Relaxed structures: amorphous SiO2/HfO2 with an oxide layer of 75% W and 25% Cs

Each slab has the added oxide between SiO2 below and HfO2 above. Learned potentials melted, quenched and relaxed it. DFT then relaxed only its middle, for up to 12 steps.

A slab (Cs2Hf24O115Si24W6), relaxed in r2SCAN:
171
Lattice="10.5 0 0 0 10.5 0 0 0 31" pbc="T T F"
O 2.104 0.169 5.519
O 1.002 2.716 5.456
O 2.278 7.878 5.477
O 9.487 4.816 5.573
O 1.642 5.239 5.584
O 3.65 2.209 5.721
O 10.461 9.365 5.78
Si 0.465 4.179 5.998
Si 2.14 1.703 6.071
Si 1.547 9.244 6.059
O 7.857 9.764 6.126
O 6.905 5.936 6.221
O 4.192 6.049 6.163
Si 2.596 6.413 6.183
O 9.032 7.354 6.164
O 5.622 3.816 6.32
Si 8.516 5.862 6.434
O 6.033 1.217 6.492
Si 9.152 8.893 6.592
Si 4.952 2.414 6.668
Si 5.515 5.344 6.836
Si 6.982 0.121 7.195
O 0.287 3.91 7.588
O 2.01 1.713 7.707
O 2.138 6.531 7.737
O 1.738 9.137 7.663
O 8.753 5.523 7.998
O 6.092 9.52 8.025
O 8.085 0.843 8.178
O 4.447 2.524 8.219
O 9.304 9.105 8.227
O 5.449 5.414 8.472
O 3.814 0.083 8.586
Si 2.284 7.912 8.56
Si 3.244 1.565 8.749
Si 9.769 4.477 8.688
O 3.886 8.082 8.808
Si 4.805 9.402 8.996
Si 8.951 10.378 9.133
O 8.683 3.363 9.213
O 10.322 0.539 9.593
O 0.092 4.871 10.037
Si 5.455 5.529 10.04
O 1.493 8.011 9.952
O 3.209 2.014 10.35
O 6.559 4.432 10.53
O 5.916 6.997 10.469
O 8.094 9.981 10.464
Si 7.769 3.393 10.561
O 5.293 9.431 10.562
O 3.988 5.304 10.744
O 7.316 1.899 10.926
O 0.596 2.463 10.996
Si 0.334 0.862 11.097
Cs 9.005 7.16 11.12
Si 10.418 3.876 11.339
O 1.578 10.376 11.379
Si 1.752 8.662 11.464
Si 7.988 0.603 11.654
O 8.835 3.854 11.714
O 3.3 8.29 11.832
Si 3.693 2.257 11.904
W 5.292 8.085 11.967
O 9.543 0.776 12.118
O 4.65 3.529 12.297
Si 4.145 5.087 12.375
O 4.539 1.025 12.458
O 0.669 8.185 12.475
O 6.912 8.267 12.523
O 0.591 4.456 12.668
O 5.031 6.36 12.838
O 2.402 2.494 12.903
O 7.084 0.359 12.952
Si 5.544 0.275 13.458
Si 1.808 3.862 13.546
O 2.926 5.026 13.455
O 4.95 9.305 13.568
Cs 2.139 9.147 14.675
O 0.622 6.578 14.822
O 5.641 1.039 14.942
O 1.198 3.533 15.033
O 0.05 1.089 15.111
O 6.24 3.819 15.113
O 9.348 4.399 15.532
W 10.246 2.593 15.844
W 6.497 2.353 15.92
O 8.313 2.146 16.028
W 10.018 6.021 15.98
O 8.643 7.238 16.193
O 2.82 1.364 16.494
O 6.981 9.294 17.216
O 0.217 2.523 17.533
O 5.778 2.523 17.532
O 0.351 6.001 17.539
O 6.331 6.484 17.702
W 7.579 7.759 17.699
O 4.176 9.704 17.724
O 1.31 9.776 17.736
W 2.79 0.342 17.861
O 9.079 7.79 18.883
O 4.011 1.116 19.259
O 9.518 0.875 19.432
O 1.591 0.993 19.416
O 4.212 4.41 19.394
O 9.432 4.351 19.395
O 6.567 0.829 19.537
O 1.435 4.357 19.524
O 6.705 4.37 19.508
O 4.204 7.77 19.477
O 6.692 8.07 19.504
O 1.222 7.846 19.634
Hf 5.289 9.65 19.585
Hf 0.086 2.681 19.721
Hf 5.464 2.715 19.679
Hf 0.207 6.011 19.684
Hf 5.361 6.065 19.725
Hf 0.276 9.729 19.654
Hf 8.032 0.835 20.928
Hf 2.835 4.385 20.974
Hf 8.071 4.379 20.954
Hf 2.792 7.829 20.954
Hf 8.027 7.904 21.031
O 9.218 9.505 21.022
O 3.902 9.714 21.034
Hf 2.839 1.009 21.067
O 9.204 6.219 21.077
O 9.168 2.619 21.196
O 4.011 2.662 21.233
O 3.934 6.102 21.261
O 1.399 2.6 21.417
O 6.679 2.629 21.389
O 1.425 6.085 21.422
O 6.641 6.173 21.377
O 6.65 9.615 21.449
O 1.397 9.767 21.369
O 2.554 0.895 23.093
O 7.801 0.891 23.081
O 2.558 4.392 23.1
O 7.804 4.398 23.084
O 2.554 7.888 23.093
O 7.803 7.889 23.088
O 0.03 0.893 23.283
O 5.275 0.883 23.282
O 0.031 4.39 23.288
O 5.28 4.386 23.29
O 0.029 7.891 23.282
O 5.278 7.884 23.288
Hf 1.148 2.641 23.582
Hf 6.391 2.635 23.565
Hf 1.149 6.141 23.578
Hf 6.397 6.136 23.576
Hf 1.146 9.64 23.573
Hf 6.392 9.636 23.571
Hf 3.81 0.882 24.678
Hf 9.057 0.89 24.667
Hf 3.813 4.383 24.683
Hf 9.058 4.39 24.67
Hf 3.81 7.882 24.679
Hf 9.061 7.89 24.67
O 7.766 2.642 25.033
O 7.768 6.141 25.049
O 2.519 9.64 25.045
O 7.766 9.646 25.039
O 2.518 2.635 25.057
O 4.962 2.63 25.101
O 10.206 2.639 25.103
O 2.518 6.142 25.055
O 4.962 6.132 25.106
O 10.207 6.142 25.097
O 4.961 9.632 25.104
O 10.207 9.64 25.096

A slab (Cs2Hf24O115Si24W6), relaxed in r2SCAN:
171
Lattice="10.5 0 0 0 10.5 0 0 0 31" pbc="T T F"
O 3.56 4.599 5.344
O 1.228 3.155 5.547
O 6.222 5.467 5.598
O 5.62 2.829 5.67
O 1.014 5.761 5.697
O 0.452 0.403 5.941
Si 5.069 4.354 5.99
Si 2.032 4.522 5.995
O 8.871 6.285 6.011
O 6.392 0.08 6.055
O 6.923 8.059 6.119
O 0.21 8.219 6.202
Si 7.275 6.494 6.353
Si 0.953 1.858 6.508
Si 10.4 6.647 6.498
Si 6.131 1.59 6.622
Si 7.186 9.444 6.934
Si 10.399 9.663 6.874
O 8.786 9.761 7.044
O 2.431 1.623 7.117
O 7.603 1.926 7.181
O 10.278 2.245 7.562
O 4.848 4.446 7.597
O 2.263 4.556 7.607
O 5.017 1.381 7.775
O 8.531 4.134 7.937
O 7.056 6.276 7.944
Si 8.781 2.547 8.069
O 0.083 6.417 8.108
Si 3.51 1.493 8.309
O 0.661 9.747 8.319
O 6.623 9.384 8.469
Si 3.548 4.322 8.566
Si 7.683 5.137 8.875
O 3.064 0.186 9.118
O 3.448 2.837 9.214
O 8.577 2.077 9.596
Si 10.342 6.006 9.643
Si 1.647 10.056 9.568
O 3.623 5.415 9.72
O 6.567 4.41 9.766
O 8.756 5.815 9.86
O 0.575 4.63 10.141
Si 6.41 9.337 10.101
O 0.833 0.658 10.434
O 2.226 8.769 10.368
O 4.867 9.159 10.575
O 6.948 0.27 10.693
O 0.24 7.15 10.713
O 7.19 8.054 10.76
Si 7.902 1.55 10.973
Si 3.727 5.424 11.339
Si 3.548 8.567 11.319
Si 6.516 4.295 11.385
O 7.11 2.803 11.707
Si 0.933 4.32 11.716
O 3.789 6.999 11.673
O 4.991 4.537 11.841
O 9.137 1.1 11.919
Si 0.263 1.19 11.855
O 2.481 4.646 11.98
O 7.334 5.538 12.024
O 0.614 2.776 12.074
Si 7.465 7.172 12.11
Si 10.467 7.026 12.322
O 0.115 5.409 12.64
O 8.955 7.475 12.642
O 3.177 9.348 12.7
O 0.887 0.198 12.945
O 0.959 8.003 13.114
O 6.403 7.643 13.242
Si 1.728 9.402 13.468
O 4.041 6.722 14.708
W 5.734 6.938 14.866
O 1.875 9.598 15.048
Cs 9.133 3.756 15.158
O 6.418 5.379 15.229
O 0.182 1.185 15.597
O 1.98 3.424 15.91
O 9.455 6.692 16.096
O 6.077 8.077 16.215
W 1.051 0.035 16.538
O 1.894 6.089 16.83
Cs 5.067 2.141 16.88
O 8.811 9.378 16.89
O 0.679 8.668 17.141
O 2.5 0.688 17.234
O 8.024 1.597 17.192
W 1.865 4.378 17.332
W 9.364 7.643 17.517
O 3.951 7.976 17.686
O 10.453 0.381 18.146
O 7.716 7.197 18.107
Hf 2.128 7.671 18.142
W 8.399 0.231 18.166
O 0.296 4.09 18.203
O 3.365 4.197 18.33
Hf 5.824 8.104 18.317
O 6.771 9.965 18.348
O 10.482 6.741 18.735
O 9.232 9.006 19.619
O 1.874 9.142 19.732
O 5.656 6.468 19.824
O 2.457 6.645 19.819
O 8.821 1.059 19.862
O 4.86 1.292 19.857
O 8.361 3.909 19.855
O 4.968 9.004 19.911
O 5.5 3.987 20.032
Hf 10.26 5.015 20.102
O 1.825 1.233 20.181
Hf 0.196 10.407 20.234
Hf 3.608 4.987 20.327
O 1.696 4.304 20.397
O 8.486 6.227 20.438
Hf 3.535 10.422 20.387
W 6.988 4.998 20.61
Hf 8.95 7.958 21.423
Hf 5.282 2.289 21.503
Hf 8.651 2.27 21.519
Hf 1.884 7.716 21.523
Hf 1.664 2.645 21.596
O 10.25 3.582 21.595
Hf 5.307 7.807 21.556
O 3.586 3.515 21.709
O 0.169 6.385 21.738
O 7.121 8.594 21.656
O 0.226 8.982 21.741
O 7.063 3.675 21.928
O 3.495 8.903 21.873
O 10.42 1.105 21.954
O 6.985 1.16 22.006
O 3.623 6.289 21.97
O 3.626 1.029 22.068
O 6.629 6.072 22.058
O 1.766 2.201 23.658
O 5.269 2.204 23.655
O 8.761 2.207 23.659
O 1.782 7.45 23.651
O 5.276 7.454 23.651
O 8.768 7.455 23.658
O 1.771 10.175 23.847
O 5.275 10.178 23.846
O 8.773 10.177 23.85
O 1.775 4.923 23.851
O 5.275 4.925 23.854
O 8.775 4.929 23.861
Hf 0.022 0.791 24.14
Hf 3.523 0.792 24.136
Hf 7.023 0.796 24.138
Hf 0.027 6.038 24.141
Hf 3.526 6.041 24.137
Hf 7.023 6.044 24.143
Hf 1.773 3.455 25.244
Hf 5.271 3.455 25.243
Hf 8.77 3.456 25.248
Hf 1.777 8.703 25.236
Hf 5.276 8.706 25.236
Hf 8.774 8.708 25.241
O 0.017 2.159 25.614
O 3.522 2.161 25.61
O 7.016 2.163 25.616
O 0.032 7.409 25.608
O 3.53 7.412 25.609
O 7.02 7.414 25.615
O 0.027 4.601 25.673
O 3.521 4.604 25.669
O 7.021 4.606 25.673
O 0.025 9.85 25.667
O 3.524 9.854 25.661
O 7.026 9.857 25.664

A slab (Cs2Hf24O115Si24W6), relaxed in r2SCAN:
171
Lattice="10.5 0 0 0 10.5 0 0 0 31" pbc="T T F"
O 8.038 7.598 5.414
O 9.515 9.741 5.437
O 1.297 8.131 5.5
O 1.614 5.299 5.617
O 1.598 0.231 5.664
O 8.597 4.931 5.8
O 2.584 2.646 5.914
O 6.602 9.758 5.893
Si 8.099 9.102 6.044
Si 0.568 9.525 5.997
Si 1.216 6.733 6.34
O 4.185 0.449 6.375
O 0.085 3.268 6.412
Si 1.607 3.85 6.422
Si 8.619 6.443 6.378
Si 2.69 1.112 6.497
O 10.165 6.702 6.78
Si 9.147 3.828 6.875
O 7.977 2.748 7.041
Si 5.559 10.349 7.033
O 0.426 9.484 7.623
O 2.138 6.81 7.675
O 8.351 9.051 7.656
O 6.371 1.012 7.78
O 7.773 6.522 7.751
O 2.039 4.202 7.94
O 2.243 1.185 8.066
O 9.152 0.88 8.241
Si 7.746 1.691 8.237
O 5.19 9.317 8.265
O 9.245 4.48 8.384
Si 9.56 9.828 8.411
Si 2.451 5.575 8.688
Si 8.066 5.465 8.931
O 4.051 5.562 8.934
O 6.657 4.666 9.011
Si 1.793 0.422 9.486
O 2.921 9.753 9.629
Si 4.527 9.629 9.725
O 0.287 10.383 9.736
O 7.297 2.063 9.778
Si 5.229 4.759 9.755
O 8.739 9.187 9.871
O 4.863 3.2 10.075
O 1.662 5.922 10.062
O 8.73 6.193 10.206
O 5.106 0.55 10.32
Si 5.841 1.971 10.551
O 4.807 8.323 10.667
O 2.005 1.412 10.817
O 5.648 5.536 11.112
O 9.327 3.979 11.398
W 8.69 10.044 11.428
Si 1.557 6.698 11.477
O 9.192 1.303 11.573
Si 9.227 5.59 11.62
O 1.143 8.255 11.637
O 7.065 9.972 11.879
O 6.19 2.203 12.139
O 3.074 6.724 12.104
Si 4.295 7.848 12.139
O 0.212 5.999 12.159
Si 9.526 2.693 12.336
Si 1.705 1.337 12.399
Si 6.352 5.836 12.536
O 7.985 6.045 12.578
O 9.431 9.009 12.73
O 0.583 2.507 12.811
O 3.79 9.245 12.803
O 5.519 7.158 13.002
Si 0.571 8.916 13.011
O 1.041 10.465 12.972
O 3.087 1.439 13.274
Si 6.743 2.99 13.437
O 6.178 4.509 13.442
O 8.399 2.89 13.495
W 3.903 10.461 14.264
O 0.748 8.165 14.397
O 5.572 10.29 14.532
O 6.268 2.387 14.865
O 3.041 9.3 15.259
Cs 0.701 3.546 15.718
O 3.715 1.165 15.975
Hf 1.329 8.575 16.334
O 0.012 10.271 16.362
O 3.604 4.353 16.523
O 2.786 7.018 16.513
O 8.695 2.365 16.568
W 6.969 2.788 16.566
O 6.95 4.502 16.683
O 7.619 0.084 16.839
Cs 6.368 8.041 17.234
W 9.211 0.302 17.537
W 3.139 5.626 17.581
O 2.486 9.733 17.626
W 3.146 0.862 17.676
O 5.987 2.176 17.918
O 0.521 7.885 17.931
O 1.816 1.934 18.005
O 1.522 5.118 18.209
O 9.745 1.607 18.717
O 4.534 5.97 18.698
O 9.327 9.459 18.683
O 4.191 0.726 19.13
O 7.038 0.311 19.871
O 6.986 6.828 19.904
Hf 0.418 8.53 19.889
O 7.093 3.518 19.993
O 4.581 3.558 20.016
O 2.013 7.084 19.98
Hf 5.76 1.821 20.084
O 1.908 3.454 20.113
O 1.365 10.475 20.108
Hf 5.854 5.2 20.228
Hf 0.856 5.291 20.192
Hf 0.527 1.935 20.255
O 9.92 6.69 20.476
O 9.945 3.879 20.56
O 4.124 8.902 21.212
O 9.378 8.985 21.19
Hf 8.145 7.222 21.43
O 9.434 1.544 21.46
Hf 3.257 3.451 21.546
Hf 2.927 10.453 21.516
Hf 8.056 10.467 21.494
O 4.239 1.579 21.554
Hf 8.306 3.344 21.557
O 4.396 5.537 21.582
Hf 3.184 7.228 21.595
O 1.734 1.802 22.017
O 6.905 1.824 21.997
O 7.261 5.246 21.953
O 1.787 5.285 21.98
O 1.677 8.724 22.025
O 6.989 8.777 22.06
O 2.907 0.029 23.652
O 8.158 0.029 23.656
O 2.905 3.529 23.654
O 8.157 3.529 23.658
O 2.908 7.029 23.65
O 8.159 7.028 23.656
O 0.379 0.029 23.844
O 5.629 0.029 23.848
O 0.377 3.53 23.848
O 5.627 3.527 23.848
O 0.378 7.03 23.847
O 5.631 7.028 23.847
Hf 1.493 1.78 24.135
Hf 6.745 1.779 24.14
Hf 1.493 5.28 24.134
Hf 6.744 5.277 24.138
Hf 1.494 8.779 24.133
Hf 6.745 8.778 24.138
Hf 4.157 0.027 25.238
Hf 9.41 0.028 25.239
Hf 4.156 3.526 25.238
Hf 9.407 3.528 25.242
Hf 4.158 7.028 25.235
Hf 9.408 7.029 25.24
O 2.862 1.781 25.61
O 8.114 1.781 25.615
O 2.861 5.283 25.609
O 8.112 5.28 25.614
O 2.863 8.782 25.608
O 8.113 8.781 25.613
O 0.055 1.777 25.662
O 5.304 1.778 25.665
O 0.055 5.279 25.663
O 5.302 5.277 25.66
O 0.056 8.779 25.66
O 5.304 8.777 25.66

A slab (Cs2Hf24O115Si24W6), relaxed in r2SCAN:
171
Lattice="10.5 0 0 0 10.5 0 0 0 31" pbc="T T F"
O 6.117 7.909 5.432
O 3.55 8.438 5.371
O 8.722 7.001 5.603
O 0.806 8.001 5.565
O 2.307 5.9 5.812
O 5.354 0.035 6.03
Si 2.321 7.546 5.993
O 6.654 5.325 6.073
Si 4.986 8.916 6.057
Si 7.18 6.887 6.163
O 6.625 2.439 6.435
Si 10.06 7.42 6.469
O 7.717 10.283 6.899
Si 6.469 0.862 6.955
O 0.992 3.598 7.006
Si 6.401 3.985 7.016
Si 1.484 5.181 7.06
O 0.138 6.085 7.23
O 9.618 8.591 7.521
O 4.889 4.062 7.585
O 7.299 7.582 7.649
O 2.421 7.739 7.608
O 4.834 8.659 7.664
Si 8.091 9.01 7.886
O 7.447 4.266 8.215
Si 1.266 2.675 8.341
O 2.571 5.163 8.286
O 0.709 1.144 8.453
O 2.889 2.609 8.532
Si 3.432 8.661 8.458
O 2.777 10.134 8.451
O 6.251 1.048 8.58
Si 3.678 4.028 8.652
O 7.438 9.438 9.287
Si 1.527 0.092 9.427
O 0.889 3.637 9.635
O 9.323 4.951 9.744
Si 7.801 4.521 9.761
O 3.665 7.874 9.849
Si 6.513 0.125 9.881
O 0.68 9.266 9.906
O 4.502 4.275 10.006
O 0.741 6.55 10.333
O 8.881 7.701 10.278
Si 0.275 4.958 10.382
O 7.09 5.759 10.526
O 5.038 10.441 10.585
O 2 1.018 10.687
O 7.52 3.243 10.731
Si 10.463 7.972 10.662
O 7.474 0.563 11.095
Si 7.524 7.215 11.095
O 6.031 7.883 11.051
Si 4.438 7.547 11.237
Si 4.392 4.442 11.605
O 4.121 6.048 11.807
O 3.228 3.336 11.938
O 0.35 4.555 11.944
Si 2.478 1.88 12
Si 4.565 10.182 12.148
O 10.414 8.371 12.242
Si 7.214 3.36 12.339
O 3.888 8.71 12.252
O 5.737 4.047 12.441
O 8 7.397 12.643
Si 7.305 0.388 12.704
O 3.534 0.827 12.681
O 1.158 2.189 12.892
O 8.512 4.079 13.028
O 7.181 1.948 13.136
O 5.891 10.197 13.062
O 8.523 9.976 13.243
Si 9.116 8.434 13.257
W 10.313 3.485 13.408
O 9.584 2.055 14.397
O 0.401 4.41 14.674
O 9.609 8.034 14.722
O 2.057 6.521 15.095
Cs 1.814 9.884 15.27
O 7.118 0.679 15.664
O 7.392 8.611 15.88
W 8.667 1.579 15.977
O 7.824 5.959 16.112
O 4.775 9.865 16.322
W 8.883 7.258 16.392
O 10.474 6.432 16.701
W 1.973 6.352 16.801
O 9.743 0.589 16.895
O 8.265 2.979 16.877
W 6.377 9.694 16.926
O 3.863 6.299 16.971
Cs 4.926 2.896 17.124
O 1.835 4.721 17.686
O 1.851 7.993 17.662
O 2.162 1.159 17.756
O 8.669 7.903 18.061
O 6.785 0.493 18.184
O 6.152 8.358 18.241
Hf 5.092 6.538 18.479
O 6.448 5.101 18.582
W 1.701 1.144 19.409
O 0.617 2.679 19.445
O 0.676 10.065 19.423
O 3.897 5.213 19.605
Hf 1.967 4.44 19.741
O 3.858 7.73 19.654
Hf 1.942 8.319 19.678
O 1.26 6.375 19.909
O 8.674 9.879 19.894
O 3.025 2.557 19.985
O 8.466 2.834 19.95
O 8.698 6.195 20.037
Hf 7.686 8.057 19.953
O 3.015 10.225 20.008
Hf 7.378 1.007 20.092
O 5.953 2.413 20.277
Hf 7.29 4.538 20.294
O 6.117 6.904 20.516
O 6.224 9.887 20.752
O 0.587 4.466 21.316
O 0.647 8.248 21.348
O 0.647 1.118 21.44
Hf 9.926 2.804 21.376
Hf 4.442 2.953 21.435
Hf 4.419 6.238 21.4
Hf 10.14 6.327 21.397
Hf 4.385 9.784 21.405
Hf 10.006 9.921 21.405
O 5.759 4.598 21.605
O 8.632 8.092 21.826
O 8.539 1.071 21.882
O 8.643 4.536 21.948
O 3.188 4.594 21.894
O 3.817 1.089 22.012
O 3.46 8.051 21.98
O 4.562 2.833 23.561
O 9.811 2.831 23.559
O 4.563 6.322 23.559
O 9.811 6.328 23.559
O 4.565 9.823 23.555
O 9.818 9.825 23.559
O 7.288 9.824 23.748
O 2.032 2.826 23.75
O 7.283 2.828 23.753
O 2.033 6.325 23.75
O 7.284 6.326 23.756
O 2.038 9.826 23.758
Hf 3.149 1.077 24.04
Hf 8.401 1.078 24.036
Hf 3.152 4.577 24.042
Hf 8.401 4.577 24.042
Hf 3.152 8.075 24.037
Hf 8.404 8.075 24.041
Hf 0.563 2.826 25.144
Hf 5.814 2.826 25.146
Hf 0.565 6.325 25.145
Hf 5.814 6.324 25.147
Hf 0.564 9.825 25.146
Hf 5.817 9.823 25.139
O 4.518 1.078 25.511
O 9.765 1.08 25.512
O 4.519 4.583 25.52
O 9.77 4.583 25.517
O 4.521 8.076 25.51
O 9.771 8.078 25.517
O 1.708 1.077 25.569
O 6.959 1.073 25.561
O 1.712 4.574 25.567
O 6.963 4.573 25.571
O 1.714 8.073 25.567
O 6.964 8.078 25.568

A slab (Cs2Hf24O115Si24W6), relaxed in r2SCAN:
171
Lattice="10.5 0 0 0 10.5 0 0 0 31" pbc="T T F"
O 10.174 3.996 5.385
O 0.719 6.55 5.453
O 10.313 9.225 5.546
O 7.575 3.194 5.687
O 9.475 1.37 5.776
O 2.319 4.42 5.764
O 6.128 1.006 5.863
O 4.923 3.544 6.038
Si 0.816 5 6.017
Si 9.132 2.937 6.094
Si 0.765 8.012 6.157
O 2.261 8.677 6.217
O 4.152 6.164 6.306
Si 10.264 0.127 6.43
Si 6.217 2.586 6.364
O 5.412 8.695 6.44
Si 3.755 4.588 6.536
O 3.888 0.28 6.616
O 1.303 0.606 6.646
Si 5.433 10.312 6.757
Si 2.505 10.096 7.019
Si 4.936 7.294 7.182
O 0.504 5.069 7.615
O 6.242 6.45 7.629
O 9.269 3.171 7.698
O 0.287 7.834 7.701
O 9.679 10.195 7.893
O 6.409 2.52 7.989
O 3.454 4.271 8.1
O 8.171 8.088 8.051
O 6.099 10.469 8.24
Si 9.75 4.507 8.483
O 4.032 7.667 8.486
Si 9.619 8.668 8.451
O 8.523 5.543 8.609
Si 7.463 6.754 8.622
O 2.544 9.824 8.611
Si 6.594 1.3 9.051
Si 3.313 8.716 9.495
O 8.109 1.177 9.659
Si 3.188 4.128 9.67
O 2.102 2.902 10.014
O 10.226 4.153 9.97
O 9.796 8.445 10.028
O 6.838 7.044 10.079
O 5.652 1.544 10.339
O 4.658 4.122 10.398
O 2.461 5.392 10.403
O 4.437 9.407 10.442
O 2.21 8.076 10.485
Si 0.687 3.188 10.845
Si 8.765 1.153 11.158
O 10.221 1.907 11.208
Si 9.482 8.664 11.6
Si 6.834 7.063 11.688
O 8.873 10.15 11.733
Si 5.975 1.621 11.922
Si 5.071 4.446 11.954
Si 2.253 5.24 12.026
Si 4.675 9.325 12.044
O 7.595 1.746 12.137
O 6.279 5.562 12.121
O 8.364 7.554 12.109
Si 1.914 8.133 12.083
O 1.175 4.01 12.18
O 5.791 8.159 12.302
O 0.422 8.723 12.354
O 5.302 0.26 12.568
O 5.434 2.99 12.584
O 3.714 4.957 12.681
O 1.766 6.626 12.655
O 3.211 8.944 12.699
O 9.214 8.549 15.274
Cs 7.113 0.259 15.397
O 4.153 3.579 15.403
O 4.549 8.929 15.448
O 1.659 8.251 15.678
O 3.8 6.426 15.94
O 10.266 6.253 16.31
W 3.476 4.719 16.481
W 10.346 8.06 16.486
W 3.375 8.296 16.529
O 1.671 4.59 16.577
Cs 6.997 6.326 17.039
O 6.794 3.239 17.094
O 0.268 9.968 17.059
O 2.853 10.008 17.219
O 1.465 7.24 17.941
O 1.454 1.738 18.131
O 4.224 4.552 18.096
W 0.707 5.555 18.064
O 4.195 8.005 18.125
O 9.357 8.072 18.082
W 1.448 0.054 18.285
O 5.365 1.122 18.301
O 9.582 4.754 18.322
O 8.21 1.205 18.421
W 6.74 2.258 18.497
O 1.766 4.608 19.097
O 0.185 10.108 19.727
O 2.69 10.103 19.828
O 5.463 2.948 19.915
O 0.112 6.349 19.942
O 7.878 3.017 20.046
O 5.376 6.344 19.988
O 8.098 6.38 20.124
O 10.4 2.843 20.21
O 2.904 6.456 20.247
Hf 9.289 8.079 20.206
O 5.247 9.804 20.19
O 8.155 9.804 20.243
Hf 4.245 1.128 20.324
O 2.995 2.765 20.284
Hf 3.974 4.671 20.254
Hf 4.231 8.019 20.284
Hf 9.279 1.147 20.381
Hf 9.365 4.634 20.414
Hf 1.443 2.889 21.592
Hf 1.463 6.416 21.606
Hf 6.688 6.356 21.6
O 0.305 8.213 21.592
Hf 6.699 9.791 21.639
Hf 1.514 9.919 21.604
Hf 6.635 2.981 21.703
O 0.328 1.053 21.834
O 5.611 1.185 21.788
O 5.457 4.622 21.804
O 0.305 4.691 21.85
O 5.575 8.044 21.871
O 8.111 1.213 22.029
O 2.789 4.638 22.028
O 2.862 8.26 22.001
O 2.917 0.988 22.054
O 8.057 4.603 22.068
O 8.092 8.066 22.057
O 1.707 2.887 23.724
O 6.957 2.889 23.729
O 1.698 6.373 23.727
O 6.948 6.373 23.729
O 1.705 9.877 23.726
O 6.957 9.876 23.727
O 4.232 2.882 23.921
O 9.481 2.878 23.919
O 4.224 6.381 23.928
O 9.475 6.375 23.923
O 4.227 9.878 23.922
O 9.481 9.873 23.915
Hf 3.116 1.131 24.21
Hf 8.368 1.125 24.209
Hf 3.111 4.629 24.214
Hf 8.358 4.625 24.215
Hf 3.111 8.128 24.214
Hf 8.363 8.124 24.211
Hf 0.448 2.878 25.307
Hf 5.699 2.881 25.311
Hf 0.443 6.373 25.311
Hf 5.695 6.378 25.314
Hf 0.447 9.873 25.306
Hf 5.697 9.878 25.308
O 1.739 1.13 25.675
O 4.551 1.129 25.737
O 6.99 1.13 25.675
O 9.8 1.123 25.734
O 1.735 4.627 25.685
O 4.544 4.629 25.743
O 6.985 4.629 25.69
O 9.793 4.625 25.741
O 1.735 8.126 25.682
O 4.546 8.133 25.744
O 6.987 8.126 25.68
O 9.796 8.126 25.739
